Relaxed structures: amorphous Zr75Ba14Al11 oxynitride with 42% N

A learned potential made each cell by melting and quenching, and DFT then relaxed it at 0 K.

A cell of the glass, with its volume free (Al5Ba5N25O35Zr30), relaxed in r2SCAN+rVV10:
100
Lattice="11.2672 0 0 0 11.2672 0 0 0 11.2672" pbc="T T T"
Zr 1.602 10.26 0.181
N 2.343 8.318 0.481
N 10.882 10.706 0.511
N 3.174 0.239 0.662
Zr 6.986 1.185 0.689
Zr 6.517 4.653 0.747
Zr 4.617 8.225 0.749
Ba 2.266 2.854 0.965
Al 8.08 9.331 0.984
Zr 9.54 6.272 1.145
O 6.368 8.971 1.406
N 5.289 6.416 1.537
O 8.265 11.007 1.642
N 2.265 5.654 1.751
O 7.416 2.801 1.939
N 10.501 4.613 1.965
N 8.667 7.971 2.147
O 4.648 3.853 2.172
O 7.808 5.305 2.323
O 5.392 0.876 2.543
Al 3.963 5.498 2.512
O 11.226 7.28 2.482
Zr 10.51 11.095 2.484
Zr 1.718 8.379 2.563
N 1.31 10.38 2.581
O 10.18 1.737 2.743
O 3.8 8.977 2.662
Zr 3.393 11.169 2.663
Zr 9.098 3.439 2.911
Zr 6.888 7.157 2.908
Zr 0.712 5.307 3.16
N 2.904 1.732 3.469
Zr 4.897 2.492 3.709
Ba 6.98 10.658 3.936
O 9.631 10.047 4.053
Zr 9.775 7.731 4.23
N 3.795 5.925 4.331
O 0.821 3.659 4.425
N 5.919 8.315 4.36
N 1.902 8.383 4.626
O 6.061 3.95 4.778
N 11.114 6.212 4.828
N 8.067 6.698 4.796
O 9.162 3.714 4.885
Zr 3.982 7.944 4.896
O 3.491 10.675 5.119
Zr 1.707 2.024 5.263
Al 1.78 10.083 5.365
O 5.945 1.241 5.48
N 0.537 0.188 5.699
O 3.764 2.79 5.658
Zr 4.502 4.777 5.913
Zr 7.72 4.647 6.042
Zr 6.893 7.803 6.098
Zr 9.698 10.486 6.141
Zr 11.017 4.61 6.173
Zr 0.827 7.546 6.225
N 10.263 8.463 6.161
O 7.746 9.608 6.268
Zr 4.318 0.621 6.621
O 6.141 5.848 6.659
O 8.463 0.809 6.81
Al 6.993 1.748 6.919
N 4.389 7.768 6.937
O 0.821 3.043 6.965
N 1.701 9.308 7.134
O 2.509 1.199 7.312
O 9.351 5.073 7.268
N 0.989 5.837 7.303
N 7.002 3.456 7.592
N 3.989 4.759 7.979
Zr 0.969 11.119 7.973
O 5.649 1.339 8.112
O 4.46 10.447 8.052
O 7.104 7.548 8.265
O 10.292 10.356 8.27
Zr 3.186 8.823 8.447
Al 2.328 5.478 8.471
Zr 5.35 6.619 8.63
Ba 9.627 7.496 8.789
Ba 6.95 10.14 8.792
Zr 1.676 2.743 8.86
Zr 5.292 3.373 9.048
N 0.243 1.365 9.45
Ba 9.133 3.54 9.407
O 2.721 6.956 9.355
N 2.28 10.44 9.508
N 3.555 2.319 9.761
N 1.547 4.534 9.92
Zr 4.021 0.389 9.985
O 4.927 8.253 9.957
Zr 9.923 0.004 10.145
O 5.671 5.211 10.101
O 8.422 1.248 10.484
O 8.649 9.435 10.585
O 5.811 0.01 10.869
O 6.302 2.898 10.878
O 10.888 6.748 10.944
O 8.257 5.377 11.062
Zr 1.578 6.343 11.114

A cell of the glass, with its volume free (Al4Ba6N26O35Zr31), relaxed in r2SCAN+rVV10:
102
Lattice="11.3982 0 0 0 11.3982 0 0 0 11.3982" pbc="T T T"
Zr 9.981 9.698 0.02
Zr 6.175 5.142 0.075
N 8.608 7.984 0.16
N 0.026 8.144 0.183
O 2.169 3.21 0.643
O 2.855 0.549 1.037
O 8.114 1.903 0.956
Zr 4.015 2.182 0.951
Zr 0.89 1.277 1.056
N 10.919 11.218 1.129
O 5.638 9.127 1.431
O 8.218 10.605 1.364
Zr 0.612 4.382 1.561
Zr 4.383 7.426 1.639
O 2.801 8.79 1.632
O 5.765 1.068 1.739
N 10.724 2.681 1.702
N 2.296 6.007 1.703
O 6.583 6.713 1.727
Zr 7.618 8.583 1.79
N 10.491 5.814 1.919
Zr 1.066 7.735 1.914
O 6.647 4.141 1.979
Zr 8.89 4.019 2.107
Zr 9.437 0.842 2.248
N 4.051 2.646 3.041
Ba 4.357 10.76 2.99
O 4.501 5.952 3.083
Zr 6.28 2.386 3.221
O 1.637 0.444 3.306
O 8.973 8.305 3.393
N 8.418 2.594 3.542
N 1.279 3.871 3.487
Zr 6.45 5.807 3.61
N 8.431 5.356 3.696
N 0.51 8.864 3.658
Zr 2.746 5.359 3.862
Zr 10.113 6.517 3.962
N 9.728 0.117 4.117
Zr 2.329 2.218 4.105
Al 1.517 10.363 4.258
N 0.856 6.261 4.424
O 6.083 7.671 4.448
Zr 10.087 9.616 4.688
O 6.217 4.023 4.809
O 5.983 1.294 4.893
N 3.112 9.491 5.125
Zr 8.33 3.81 5.27
Zr 0.528 4.376 5.521
O 3.205 1.082 5.599
N 3.05 3.882 5.631
Zr 1.364 7.951 5.575
O 0.538 2.318 5.659
N 10.045 4.999 5.692
N 3.127 6.733 5.683
O 10.335 7.768 5.805
N 0.516 10.461 5.758
Zr 10.419 0.95 5.881
Zr 4.72 8.056 5.854
Zr 4.773 2.51 6.05
O 8.893 2.192 6.449
O 9.615 10.449 6.637
Zr 3.56 10.909 6.865
O 7.775 5.14 7.037
Zr 3.447 5.304 7.169
Zr 9.097 6.824 7.222
O 5.022 9.545 7.249
O 5.215 6.599 7.33
O 1.102 4.83 7.509
O 7.823 8.167 7.567
Ba 7.347 11.14 7.601
N 4.719 1.157 7.709
N 5.047 3.922 7.692
O 0.972 8.111 7.706
Zr 0.073 10.039 7.742
O 11.119 0.974 7.944
Al 6.265 5.282 7.92
Ba 1.913 2.182 8.2
O 2.082 10.763 8.179
Ba 9.773 3.72 8.357
Zr 0.778 6.298 8.96
N 10.092 6.399 8.985
O 2.881 5.881 9.128
Zr 5.336 2.452 9.289
O 6.727 5.543 9.591
Ba 6.216 8.2 9.55
N 10.553 10.344 9.61
Al 10.881 0.734 9.707
N 7.215 2.078 9.811
O 7.182 10.471 10.09
O 9.987 2.111 10.214
O 1.075 1.054 10.418
O 4.857 0.972 10.703
Ba 2.366 10.114 10.711
N 0.691 5.333 10.777
Al 8.537 2.73 10.889
N 4.648 3.774 10.987
Zr 2.937 5.175 11.104
Zr 10.053 6.49 11.24
Zr 6.789 0.482 11.332
N 4.575 6.514 11.306
O 8.598 4.463 11.375

A cell of the glass, with its volume free (Al4Ba6N24O34Zr29), relaxed in r2SCAN+rVV10:
97
Lattice="11.2561 0 0 0 11.2561 0 0 0 11.2561" pbc="T T T"
N 5.474 0.966 0.048
N 2.809 1.163 0.022
N 7.654 10.051 0.124
O 1.608 9.295 0.428
Zr 9.22 0.264 0.488
O 4.631 9.564 0.463
O 10.266 9.67 0.719
O 0.026 0.867 0.995
Al 0.444 2.578 1.193
Ba 0.382 5.828 1.169
N 4.349 3.357 1.341
O 2.792 6.696 1.293
Zr 6.522 2.72 1.357
O 10.183 3.449 1.351
O 5.634 6.193 1.372
Zr 6.333 10.828 1.388
O 8.378 7.182 1.733
Zr 3.206 8.878 1.664
N 7.869 1.063 1.782
Zr 3.998 5.28 2.076
Zr 3.326 1.568 2.193
Zr 0.492 10.251 2.186
Al 7.11 6.064 2.266
N 1.688 2.883 2.498
N 7.515 4.216 2.567
N 2.623 10.689 2.659
O 5.481 1.398 2.788
N 0.211 8.344 3.014
Zr 9.528 3.543 3.178
O 6.329 9.787 3.222
O 4.053 8.114 3.297
N 10.173 5.41 3.45
Zr 9.703 7.45 3.463
N 3.467 4.898 4.03
O 9.071 9.406 4.111
N 0.269 11.067 4.138
N 6.642 6.351 4.171
Al 7.223 4.626 4.349
N 3.487 1.819 4.386
Al 5.292 1.94 4.474
Zr 1.968 3.301 4.534
Zr 7.626 10.677 4.5
O 10.971 3.057 4.639
Ba 1.997 7.059 4.58
Zr 5.622 8.136 4.567
O 8.776 1.24 4.708
Zr 2.328 11.162 4.794
O 6.007 3.523 4.952
Zr 11.015 9.318 5.308
O 8.553 4.073 5.372
N 10.292 7.28 5.521
O 6.284 0.971 5.607
Zr 10.811 1.235 5.624
Zr 4.733 5.194 5.634
Zr 10.481 5.182 5.757
O 1.22 4.896 5.871
O 4.34 7.198 5.862
N 1.757 9.381 5.867
N 6.662 9.419 5.902
N 1.537 1.551 6.094
Zr 7.977 2.27 6.368
O 3.81 11.064 6.407
O 10.139 10.545 6.608
N 4.025 3.763 6.956
Zr 5.692 10.7 7.224
Zr 3.278 1.797 7.294
N 9.706 1.867 7.306
O 6.107 5.668 7.41
Ba 8.303 7.479 7.511
O 10.163 5.252 7.711
Zr 2.729 9.514 7.697
O 7.47 0.169 7.989
O 7.168 2.964 8.086
Zr 5.527 4.138 8.408
Zr 9.492 0.045 8.458
Ba 1.643 5.079 8.462
N 4.637 9.531 8.623
N 4.874 1.244 8.697
O 1.625 8.25 8.85
O 2.404 11.191 8.794
O 2.363 2.62 8.902
O 9.488 9.201 9.248
O 11.226 11.027 9.594
Zr 6.826 1.449 9.681
Ba 9.222 4.025 9.764
O 4.057 4.744 9.757
Zr 1.242 1.332 10.03
O 7.599 7.038 10.013
N 8.89 1.334 10.065
Ba 5.122 7.241 10.185
Zr 0.223 8.992 10.151
Zr 4.111 11.018 10.155
Zr 4.119 2.832 10.64
N 6.358 3.335 10.553
O 10.582 7.266 10.719
O 0.689 3.196 10.781
Zr 8.675 8.251 11.101

A cell of the glass, with its volume free (Al5Ba5N25O35Zr30), relaxed in r2SCAN+rVV10:
100
Lattice="11.2629 0 0 0 11.2629 0 0 0 11.2629" pbc="T T T"
Al 0.606 8.226 0.04
O 10.939 9.742 0.024
O 6.119 9.254 0.079
N 11.1 1.146 0.196
Zr 1.485 10.897 0.398
Zr 8.857 6.653 0.531
Zr 6.204 3.963 0.589
O 0.306 4.168 0.916
N 11.053 6.823 0.853
O 2.013 8.897 0.87
N 2.793 3.033 0.981
Zr 4.069 1.124 1.178
Zr 8.71 1.598 1.201
Ba 4.167 7.482 1.393
Zr 0.743 2.319 1.713
N 8.307 8.144 1.747
Zr 7.034 9.916 1.716
O 9.27 5.111 1.964
N 2.074 0.487 2.146
N 7.171 2.883 2.263
O 5.066 4.963 2.335
N 5.272 11.049 2.401
O 10.062 2.336 2.559
Zr 11.229 5.595 2.595
O 1.998 5.791 2.615
N 7.992 0.322 2.652
Zr 3.127 4.09 2.756
O 4.26 2.201 3.096
O 6.381 8.657 3.449
Ba 0.776 9.049 3.432
Zr 8.702 3.776 3.458
N 1.564 2.891 3.581
Zr 6.154 1.364 3.658
Zr 8.342 7.735 3.783
O 10.357 6.942 3.951
O 7.717 5.489 4.072
N 3.239 8.169 4.062
Zr 2.695 1.128 4.227
Zr 5.778 4.926 4.29
Zr 4.729 9.504 4.308
Zr 8.961 0.188 4.442
O 10.549 4.426 4.423
N 9.336 9.463 4.521
O 3.462 4.601 4.783
O 8.68 2.303 4.944
O 4.506 0.294 5.017
O 6.038 3.103 4.981
O 1.335 11.023 5.007
O 7.092 0.234 5.295
Zr 1.08 3.693 5.464
Zr 3.175 6.632 5.459
N 5.22 6.25 5.72
Zr 9.978 6 5.978
N 8.248 7.304 5.962
O 2.3 2.03 6.053
N 1.106 5.633 6.15
N 5.003 9.171 6.335
O 9.893 0.227 6.374
Zr 9.231 9.061 6.59
Zr 0.658 0.692 6.728
N 11.122 2.595 6.773
Zr 9.1 2.352 6.93
Zr 5.806 10.924 6.855
Zr 6.331 7.494 6.973
Ba 4.761 3.531 7.194
O 9.201 4.49 7.259
N 10.575 7.508 7.3
O 7.381 9.4 7.345
O 2.952 7.245 7.414
O 4.404 0.738 7.934
O 7.251 2.783 8.139
Zr 1.234 6.54 8.102
O 6.633 5.511 8.267
O 0.668 0.191 8.642
O 9.554 9.737 8.656
O 9.281 1.507 8.872
Ba 3.444 9.295 8.897
O 6.432 10.985 8.919
N 5.84 7.893 9.038
Al 10.318 8.174 9.037
O 3.075 2.798 9.073
Zr 8.184 4.505 9.199
Ba 0.368 2.816 9.362
Al 3.979 1.351 9.538
N 0.793 8 9.53
Zr 7.13 1.421 9.734
N 1.521 5.22 9.726
Zr 7.263 9.222 9.652
Al 5.93 6.225 9.78
O 9.937 5.109 10.028
O 8.853 7.754 9.992
Zr 10.087 11.185 10.024
Zr 3.078 4.172 10.54
N 3.191 0.195 10.728
N 5.334 2.128 10.766
N 4.661 5.335 10.755
O 7.971 2.992 10.881
Al 0.165 5.44 10.926
N 7.27 5.521 10.906
N 8.206 0.042 11.047

A cell of the glass, with its volume free (Al4Ba6N26O35Zr31), relaxed in r2SCAN+rVV10:
102
Lattice="11.3133 0 0 0 11.3133 0 0 0 11.3133" pbc="T T T"
Zr 0.062 1.588 0.021
N 5.134 6.52 0.094
N 10.648 6.399 0.164
Ba 6.248 10.621 0.406
N 8.512 4.207 0.532
Zr 3.397 1.954 0.795
Zr 7.166 5.74 0.758
O 9.594 1.811 0.994
N 8.178 7.543 1.054
Zr 3.733 7.722 1.094
O 1.554 2.428 1.192
N 4.193 3.793 1.313
Zr 1.137 9.784 1.365
N 6.974 1.902 1.526
O 0.164 0.208 1.71
Ba 1.098 4.887 1.705
Al 9.88 7.167 1.673
N 10.882 8.73 1.897
O 4.889 9.066 1.905
Ba 9.196 10.681 2.146
N 3.768 0.792 2.492
Zr 8.821 2.681 2.75
O 6.273 5.733 2.651
O 3.284 6.418 2.707
Zr 5.647 1.689 3.022
N 2.244 8.937 3.041
O 10.52 3.838 3.067
Zr 4.581 4.781 3.089
N 9.891 6.704 3.448
Zr 3.971 10.134 3.4
O 6.072 10.899 3.369
Ba 1.138 1.675 3.67
Ba 7.144 7.922 3.659
O 9.833 1.217 3.752
Zr 0.044 8.18 3.86
O 2.554 3.916 4.209
Al 9.776 5.038 4.179
O 7.283 1.582 4.339
O 8.24 4.089 4.257
N 5.262 3.291 4.512
Zr 3.048 7.435 4.733
N 4.716 8.749 4.806
O 11.13 9.855 4.839
Al 6.938 11.217 4.873
O 8.383 10.28 4.97
O 4.317 5.792 5.185
N 1.085 7.365 5.478
Zr 9.961 0.266 5.626
Zr 7.065 3.154 5.707
O 10.334 5.12 5.806
Zr 3.482 3.905 5.875
N 2.521 10.508 5.893
O 0.333 1.492 6.134
O 5.867 11.089 6.217
O 6.891 5.207 6.612
N 8.715 1.623 6.661
Zr 5.401 6.739 6.749
Zr 1.028 9.196 6.667
Zr 4.329 9.75 6.663
N 3.498 7.796 6.984
Zr 0.166 5.87 7.137
N 2.157 4.983 7.245
Zr 1.854 0.796 7.278
O 3.051 2.424 7.286
N 10.646 10.401 7.348
O 5.859 2.915 7.487
O 6.138 8.386 7.631
Ba 7.716 10.641 8.033
Zr 10.011 2.257 8.143
Al 2.857 6.461 8.214
O 1.232 7.498 8.193
O 4.027 0.005 8.294
O 11.084 4.131 8.269
O 1.726 10.183 8.472
Zr 6.903 4.58 8.635
N 4.894 5.928 8.575
N 0.818 1.585 8.936
Zr 1.679 3.622 8.912
O 10.263 6.516 8.893
Zr 4.944 1.793 8.978
N 8.578 3.486 9.1
Zr 11.085 10.746 9.29
O 6.627 1.065 9.728
Zr 5.917 7.613 9.671
N 9.647 0.934 9.848
N 7.594 6.201 9.872
O 3.383 2.904 9.984
N 2.324 5.614 9.984
O 7.447 9.027 10.006
Zr 3.076 10.33 10.005
O 5.901 3.618 10.146
Zr 9.9 4.83 10.194
Zr 0.728 7.426 10.225
N 10.681 9.02 10.259
O 4.645 9.074 10.315
Zr 9 7.79 10.355
Zr 4.207 4.841 10.617
O 0.123 3.591 10.739
O 4.186 0.546 10.806
Zr 8.021 2.318 10.91
O 1.445 11.203 10.941
N 2.209 8.56 11.26

A cell of the glass, with its volume free (Al4Ba6N24O34Zr29), relaxed in r2SCAN+rVV10:
97
Lattice="11.2271 0 0 0 11.2271 0 0 0 11.2271" pbc="T T T"
Al 0.009 2.769 0.08
Al 11.167 10.968 0.192
Zr 3.572 11.142 0.209
N 5.631 10.659 0.275
N 7.08 4.41 0.492
N 3.397 9.025 0.594
Zr 7.741 10.847 0.833
Zr 5.438 8.46 1.007
O 1.418 2.372 1.132
O 4.544 3.108 1.093
O 10.016 3.22 1.291
N 3.012 5.178 1.467
Zr 7.954 2.847 1.615
Ba 10.345 6.298 1.625
O 7.385 7.008 1.613
Zr 2.634 7.305 1.611
Zr 5.217 5.142 1.68
O 0.41 11.022 1.847
O 3.536 0.526 2.208
N 8.083 0.809 2.459
O 6.911 9.519 2.467
N 4.677 7.337 2.648
O 1.143 7.532 2.795
Zr 1.501 1.162 2.903
O 6.411 3.35 2.933
Zr 4.639 2.192 2.975
Al 10.469 3.342 3.023
O 0.408 4.618 3.192
Zr 2.418 4.509 3.389
Zr 7.39 7.737 3.508
N 8.902 3.961 3.645
O 9.293 7.534 3.637
O 4.581 4.782 3.709
O 11.104 1.942 3.819
N 2.858 2.593 3.827
Ba 11.031 9.495 3.997
Zr 7.269 11.002 3.957
N 5.484 0.706 4.325
O 1.872 10.992 4.352
Zr 3.778 10.64 4.605
Zr 7.291 4.241 4.738
O 6.478 6.347 4.751
Zr 4.309 6.632 4.767
O 2.495 5.709 5.037
O 3.828 8.671 5.088
O 7.244 9.059 5.145
Ba 10.647 5.971 5.294
O 8.642 11.222 5.473
O 7.148 2.597 5.814
Ba 9.962 2.043 6.11
O 0.154 8.145 6.054
N 8.222 5.321 6.431
Zr 5.735 1.291 6.547
N 4.2 10.955 6.555
N 4.743 6.747 6.884
Zr 6.878 6.928 6.889
Zr 8.029 10.027 7.014
Ba 2.339 4.156 7.245
Zr 4.036 8.911 7.195
N 4.374 2.359 7.471
Al 1.01 8.025 7.505
O 6.173 8.992 7.641
N 1.16 1.246 7.659
O 8.536 8.098 7.678
N 2.118 9.476 7.821
O 10.791 5.105 7.853
N 6.936 0.321 8.216
Zr 3.114 0.888 8.171
Zr 8.798 4.944 8.314
O 1.914 6.653 8.28
N 9.57 10.627 8.327
O 8.742 2.934 8.537
Zr 0.482 10.745 8.469
N 6.755 5.868 8.794
Zr 4.693 6.254 9.119
N 0.086 8.346 9.12
O 4.194 8.221 9.219
Zr 8.807 1.137 9.374
Zr 5.945 10.081 9.434
O 4.058 10.673 9.351
Zr 9.376 8.554 9.525
O 3.693 4.571 9.574
Zr 0.311 6.022 9.578
Ba 5.792 2.809 9.846
Zr 2.22 8.679 9.979
N 9.415 6.39 10.06
O 3.293 1.758 10.252
N 1.431 10.583 10.372
O 10.653 1.271 10.531
N 0.777 4.193 10.453
O 7.262 8.773 10.514
Zr 7.345 6.227 10.884
N 7.775 1.426 11.074
O 1.448 7.088 11.112
Zr 2.699 3.659 11.168
N 5.249 6.591 11.184
O 9.607 10.041 11.225
